Relaxed structures: Pnnm RuAs2(010) on F-43m GaAs(110)

4 cells of RuAs2(010) on 3 of GaAs(110), with [100] along [001]; the film is strained by +4.1% and +0.1% in the plane and −0.8% along its normal. The learned potential PET-MAD placed the film on the substrate, for up to three pairs of terminations. DFT then relaxed up to 6 Å on each side of the interface, with the rest of the substrate held and the rest of the film rigid, and the same atoms of each slab alone.

The interface (100 As, 36 Ga and 32 Ru atoms), relaxed in r2SCAN+rVV10:
168
Lattice="0 5.6497 0 -11.9848 0 0 0 0 60.48" pbc="T T F"
As -7.998 1.229 6.762
As -4.003 1.229 6.762
As -0.008 1.229 6.762
Ga -9.995 2.421 7.431
Ga -6 2.421 7.431
Ga -2.005 2.421 7.431
Ga -7.991 0.015 8.915
Ga -3.996 0.015 8.915
Ga -0.001 0.015 8.915
As -9.99 4.246 9.015
As -5.995 4.246 9.015
As -2 4.246 9.015
As -7.991 1.387 10.981
As -3.996 1.387 10.981
As -0.001 1.387 10.981
Ga -9.987 2.811 11.013
Ga -5.992 2.811 11.013
Ga -1.998 2.811 11.013
Ga -7.99 0 12.994
Ga -3.995 0 12.994
Ga 0 0 12.994
As -9.987 4.237 12.994
As -5.992 4.237 12.994
As -1.997 4.237 12.994
As -7.99 1.412 14.992
As -3.995 1.412 14.992
As 0 1.412 14.992
Ga -9.987 2.825 14.992
Ga -5.992 2.825 14.992
Ga -1.997 2.825 14.992
Ga -7.99 0 16.989
Ga -3.995 0 16.989
Ga 0 0 16.989
As -9.987 4.237 16.989
As -5.992 4.237 16.989
As -1.997 4.237 16.989
As -7.99 1.412 18.987
As -3.995 1.412 18.987
As 0 1.412 18.987
Ga -9.987 2.825 18.987
Ga -5.992 2.825 18.987
Ga -1.997 2.825 18.987
Ga -7.99 0 20.984
Ga -3.995 0 20.984
Ga 0 0 20.984
As -9.987 4.237 20.984
As -5.992 4.237 20.984
As -1.997 4.237 20.984
As -7.99 1.412 22.982
As -3.995 1.412 22.982
As 0 1.412 22.982
Ga -9.987 2.825 22.982
Ga -5.992 2.825 22.982
Ga -1.997 2.825 22.982
Ga -11.968 5.612 24.929
Ga -4.017 5.614 24.932
As -9.97 4.206 25.022
As -6.013 4.204 25.025
As -2.001 4.241 24.975
Ga -7.99 5.647 24.978
As -3.985 1.432 26.859
As -0.018 1.431 26.852
As -7.994 1.379 27.003
Ga -2.001 2.839 26.98
Ga -10.004 2.805 27.07
Ga -5.984 2.806 27.079
Ga -0.094 5.624 28.744
Ga -3.908 5.624 28.752
Ga -8.012 5.514 28.931
As -1.999 4.143 29.043
As -10.141 4.158 29.125
As -5.86 4.166 29.136
As -3.572 1.409 30.748
As -0.398 1.407 30.743
As -9.353 1.431 30.765
As -6.576 1.439 30.756
Ru -1.983 3.176 31.433
Ru -10.874 3.206 31.518
Ru -5.069 3.216 31.531
Ru -7.968 3.264 31.694
As -3.498 5.073 32.298
As -0.463 5.07 32.294
As -9.469 5.13 32.358
As -6.475 5.138 32.358
As -1.98 2.277 33.717
As -10.984 2.297 33.754
As -7.973 2.321 33.831
As -4.962 2.3 33.758
Ru -3.471 0.432 34.562
Ru -0.489 0.431 34.561
Ru -9.488 0.461 34.591
Ru -6.459 0.463 34.592
As -1.981 4.244 35.358
As -10.972 4.26 35.378
As -7.973 4.299 35.407
As -4.974 4.262 35.38
As -9.471 1.433 36.826
As -6.475 1.433 36.826
As -3.479 1.433 36.826
As -0.482 1.433 36.826
Ru -10.969 3.279 37.634
Ru -7.973 3.279 37.634
Ru -4.977 3.279 37.634
Ru -1.981 3.279 37.634
As -9.471 5.124 38.443
As -6.475 5.124 38.443
As -3.478 5.124 38.443
As -0.482 5.124 38.443
As -10.967 2.3 39.896
As -7.971 2.3 39.896
As -4.975 2.3 39.896
As -1.978 2.3 39.896
Ru -9.469 0.454 40.705
Ru -6.473 0.454 40.705
Ru -3.477 0.454 40.705
Ru -0.481 0.454 40.705
As -10.968 4.259 41.514
As -7.971 4.259 41.514
As -4.975 4.259 41.514
As -1.979 4.259 41.514
As -9.471 1.433 42.967
As -6.475 1.433 42.967
As -3.479 1.433 42.967
As -0.482 1.433 42.967
Ru -10.969 3.279 43.775
Ru -7.973 3.279 43.775
Ru -4.977 3.279 43.775
Ru -1.981 3.279 43.775
As -9.471 5.124 44.584
As -6.475 5.124 44.584
As -3.478 5.124 44.584
As -0.482 5.124 44.584
As -10.967 2.3 46.037
As -7.971 2.3 46.037
As -4.975 2.3 46.037
As -1.978 2.3 46.037
Ru -9.469 0.454 46.846
Ru -6.473 0.454 46.846
Ru -3.477 0.454 46.846
Ru -0.481 0.454 46.846
As -10.968 4.259 47.655
As -7.971 4.259 47.655
As -4.975 4.259 47.655
As -1.979 4.259 47.655
As -9.466 1.458 49.089
As -6.47 1.458 49.089
As -3.474 1.458 49.089
As -0.478 1.458 49.089
Ru -10.964 3.272 49.905
Ru -7.968 3.272 49.905
Ru -4.972 3.272 49.905
Ru -1.976 3.272 49.905
As -9.466 5.12 50.679
As -6.47 5.12 50.679
As -3.473 5.12 50.679
As -0.477 5.12 50.679
As -10.962 2.263 52.181
As -7.966 2.263 52.181
As -4.97 2.263 52.181
As -1.973 2.263 52.181
Ru -9.471 0.368 52.859
Ru -6.475 0.368 52.859
Ru -3.479 0.368 52.859
Ru -0.482 0.368 52.859
As -10.968 4.274 53.743
As -7.972 4.274 53.743
As -4.976 4.274 53.743
As -1.98 4.274 53.743

The strained slab of Pnnm RuAs2(010) alone (64 As and 32 Ru atoms), relaxed in r2SCAN+rVV10:
96
Lattice="0 5.6497 0 -11.9848 0 0 0 0 38.4" pbc="T T F"
As -9.477 1.484 7.655
As -6.481 1.484 7.655
As -3.485 1.484 7.655
As -0.489 1.484 7.655
Ru -10.976 3.204 8.62
Ru -7.979 3.204 8.62
Ru -4.983 3.204 8.62
Ru -1.987 3.204 8.62
As -9.477 5.134 9.246
As -6.481 5.134 9.246
As -3.485 5.134 9.246
As -0.489 5.134 9.246
As -10.976 2.287 10.748
As -7.979 2.287 10.748
As -4.983 2.287 10.748
As -1.987 2.287 10.748
Ru -9.477 0.443 11.539
Ru -6.481 0.443 11.539
Ru -3.485 0.443 11.539
Ru -0.489 0.443 11.539
As -10.976 4.27 12.348
As -7.979 4.27 12.348
As -4.983 4.27 12.348
As -1.987 4.27 12.348
As -9.477 1.416 13.79
As -6.481 1.416 13.79
As -3.485 1.416 13.79
As -0.489 1.416 13.79
Ru -10.976 3.262 14.598
Ru -7.979 3.262 14.598
Ru -4.983 3.262 14.598
Ru -1.987 3.262 14.598
As -9.477 5.108 15.408
As -6.481 5.108 15.408
As -3.485 5.108 15.408
As -0.488 5.108 15.408
As -10.973 2.283 16.86
As -7.977 2.283 16.86
As -4.981 2.283 16.86
As -1.985 2.283 16.86
Ru -9.476 0.438 17.67
Ru -6.479 0.438 17.67
Ru -3.483 0.438 17.67
Ru -0.487 0.438 17.67
As -10.974 4.242 18.478
As -7.978 4.242 18.478
As -4.981 4.242 18.478
As -1.985 4.242 18.478
As -9.477 1.416 19.931
As -6.481 1.416 19.931
As -3.485 1.416 19.931
As -0.489 1.416 19.931
Ru -10.976 3.262 20.739
Ru -7.979 3.262 20.739
Ru -4.983 3.262 20.739
Ru -1.987 3.262 20.739
As -9.477 5.108 21.549
As -6.481 5.108 21.549
As -3.485 5.108 21.549
As -0.488 5.108 21.549
As -10.973 2.283 23.001
As -7.977 2.283 23.001
As -4.981 2.283 23.001
As -1.985 2.283 23.001
Ru -9.476 0.438 23.811
Ru -6.479 0.438 23.811
Ru -3.483 0.438 23.811
Ru -0.487 0.438 23.811
As -10.974 4.242 24.619
As -7.978 4.242 24.619
As -4.981 4.242 24.619
As -1.985 4.242 24.619
As -9.473 1.442 26.053
As -6.476 1.442 26.053
As -3.48 1.442 26.053
As -0.484 1.442 26.053
Ru -10.971 3.256 26.869
Ru -7.974 3.256 26.869
Ru -4.978 3.256 26.869
Ru -1.982 3.256 26.869
As -9.472 5.104 27.644
As -6.476 5.104 27.644
As -3.48 5.104 27.644
As -0.483 5.104 27.644
As -10.968 2.247 29.145
As -7.972 2.247 29.145
As -4.976 2.247 29.145
As -1.98 2.247 29.145
Ru -9.477 0.351 29.823
Ru -6.481 0.351 29.823
Ru -3.485 0.351 29.823
Ru -0.489 0.351 29.823
As -10.975 4.257 30.708
As -7.978 4.257 30.708
As -4.982 4.257 30.708
As -1.986 4.257 30.708
